Relaxed structures: F-43m AlAs(100) on P4/nmm LaOCl(001)

2 cells of AlAs(100) on 2 of LaOCl(001), with [001] along [110]; the film is strained by +2.3% and +2.3% in the plane and −2.3% along its normal. The learned potential PET-MAD placed the film on the substrate, for up to three pairs of terminations. DFT then relaxed up to 6 Å on each side of the interface, with the rest of the substrate held and the rest of the film rigid, and the same atoms of each slab alone.

The interface (14 Al, 14 As, 12 Cl, 12 La and 12 O atoms), relaxed in r2SCAN+rVV10:
64
Lattice="4.0991 4.0991 0 -4.0991 4.0991 0 0 0 51.2" pbc="T T F"
Cl -2.051 4.102 6.677
Cl 2.048 4.102 6.677
La 0.003 2.049 8.09
La 0.003 6.148 8.09
O -2.045 2.05 9.301
O -4.094 4.1 9.305
O 0.005 4.1 9.305
O -2.045 6.149 9.301
La -2.047 4.101 10.512
La 2.052 4.101 10.512
Cl 0 2.05 11.865
Cl 0 6.149 11.865
Cl -2.05 4.099 13.667
Cl 2.05 4.099 13.667
La 0 2.05 14.998
La 0 6.149 14.998
O 0 0 16.21
O -2.05 2.05 16.21
O 2.05 2.05 16.21
O 0 4.099 16.21
La -2.05 4.099 17.423
La 2.05 4.099 17.423
Cl 0 2.05 18.754
Cl 0 6.149 18.754
Cl -2.05 4.099 20.556
Cl 2.05 4.099 20.556
La -0.006 2.05 21.89
La 0.007 6.149 21.89
O 0.001 0 23.105
O -2.049 2.05 23.069
O 2.05 2.05 23.143
O 0.001 4.099 23.105
La -2.049 4.107 24.319
La 2.05 4.091 24.319
Cl -0.201 2.05 25.659
Cl 0.202 6.149 25.659
Al -2.049 2.05 27.381
As 2.051 3.857 27.791
As -2.048 4.343 27.791
Al 0.001 0.001 29.203
Al 0.001 4.1 29.203
As -0.01 2.051 30.603
As 0.013 6.15 30.604
Al -2.048 2.05 31.992
Al -2.048 6.149 31.978
As -2.049 4.099 33.369
As 2.05 4.099 33.369
Al 0.001 0 34.753
Al 0.001 4.099 34.753
As 0.001 2.05 36.138
As 0.001 6.149 36.138
Al -2.049 2.05 37.522
Al 2.05 2.05 37.522
As -2.049 4.099 38.906
As 2.05 4.099 38.906
Al 0.001 0 40.29
Al 0.001 4.099 40.29
As 0.001 2.067 41.669
As 0.001 6.133 41.673
Al -2.044 2.057 43.087
Al 2.048 2.058 43.089
Al 0.001 4.116 44.286
As -2.29 4.106 44.519
As 2.293 4.107 44.523

The strained slab of F-43m AlAs(100) alone (14 Al and 14 As atoms), relaxed in r2SCAN+rVV10:
28
Lattice="4.0991 4.0991 0 -4.0991 4.0991 0 0 0 30.24" pbc="T T F"
As 2.052 3.857 6.716
As -2.048 4.34 6.715
Al -2.047 2.049 6.886
Al -4.097 4.099 8.173
Al 0.002 4.1 8.172
As -0.011 2.051 9.589
As 0.016 6.149 9.59
Al -2.047 2.05 10.979
Al -2.047 6.15 10.961
As -2.047 4.1 12.351
As 2.052 4.1 12.351
Al -4.097 4.1 13.735
Al 0.002 4.1 13.735
As 0.002 2.05 15.12
As 0.002 6.15 15.12
Al -2.047 2.05 16.504
Al -2.047 6.15 16.504
As -2.047 4.1 17.888
As 2.052 4.1 17.888
Al -4.097 4.1 19.272
Al 0.002 4.1 19.272
As 0.003 2.067 20.65
As 0.002 6.134 20.655
Al -2.043 2.058 22.069
Al 2.049 2.059 22.071
Al 0.003 4.117 23.268
As -2.289 4.107 23.501
As 2.295 4.108 23.505

The interface (14 Al, 14 As, 12 Cl, 12 La and 12 O atoms), relaxed in r2SCAN+rVV10:
64
Lattice="4.0991 4.0991 0 -4.0991 4.0991 0 0 0 56" pbc="T T F"
Cl -2.051 4.102 7.428
Cl 2.048 4.102 7.428
La 0.003 2.049 8.842
La 0.003 6.148 8.842
O -2.045 2.05 10.053
O -4.094 4.1 10.056
O 0.005 4.1 10.056
O -2.045 6.149 10.053
La -2.047 4.101 11.264
La 2.052 4.101 11.264
Cl 0 2.05 12.617
Cl 0 6.149 12.617
Cl -2.05 4.099 14.419
Cl 2.05 4.099 14.419
La 0 2.05 15.75
La 0 6.149 15.75
O 0 0 16.962
O -2.05 2.05 16.962
O 2.05 2.05 16.962
O 0 4.099 16.962
La -2.05 4.099 18.175
La 2.05 4.099 18.175
Cl 0 2.05 19.506
Cl 0 6.149 19.506
Cl -2.05 4.099 21.308
Cl 2.05 4.099 21.308
La 0.002 2.054 22.64
La -0.001 6.153 22.64
O -2.049 2.054 23.85
O 0.001 0.005 23.855
O 2.05 2.055 23.859
O 0.001 4.104 23.855
La -2.049 4.102 25.048
La 2.05 4.109 25.081
Cl -0.022 2.052 26.448
Cl 0.026 6.15 26.448
As 2.056 3.625 28.764
Al 0.526 4.213 30.392
Al 3.585 4.213 30.393
As -0.04 2.167 31.681
As 0.054 6.266 31.681
Al 2.056 2.109 33.041
Al -2.043 2.151 33.126
As -2.043 4.202 34.479
As 2.056 4.162 34.458
Al 0.006 0.086 35.85
Al 0.006 4.186 35.85
As 0.006 2.136 37.234
As 0.006 6.235 37.234
Al -2.043 2.136 38.618
Al 2.056 2.136 38.618
As -2.043 4.186 40.003
As 2.056 4.186 40.003
Al 0.006 0.086 41.387
Al 0.006 4.186 41.387
As 0.006 2.136 42.771
As 0.006 6.235 42.771
Al -2.069 2.143 44.15
Al 2.081 2.142 44.144
As -2.048 4.194 45.545
As 2.055 4.188 45.539
Al 0.002 0.65 46.813
Al 0.007 3.646 46.808
As -0.023 2.15 48.588

The strained slab of F-43m AlAs(100) alone (14 Al and 14 As atoms), relaxed in r2SCAN+rVV10:
28
Lattice="4.0991 4.0991 0 -4.0991 4.0991 0 0 0 33.6" pbc="T T F"
As 2.055 4.148 6.83
Al 0.57 4.178 8.589
Al 3.54 4.178 8.588
As 0.003 2.129 9.864
As 0.009 6.228 9.864
Al 2.056 2.102 11.265
Al -2.043 2.153 11.27
As 2.057 4.177 12.639
As -2.042 4.179 12.666
Al 0.008 0.081 14.033
Al 0.008 4.18 14.033
As 0.008 2.13 15.417
As 0.008 6.23 15.417
Al -2.042 2.13 16.801
Al 2.057 2.13 16.801
As -2.042 4.18 18.185
As 2.057 4.18 18.185
Al 0.008 0.081 19.57
Al 0.008 4.18 19.57
As 0.008 2.13 20.954
As 0.008 6.23 20.954
Al -2.068 2.138 22.332
Al 2.083 2.136 22.327
As -2.047 4.189 23.728
As 2.056 4.183 23.722
Al 0.003 0.645 24.996
Al 0.008 3.64 24.991
As -0.021 2.144 26.77
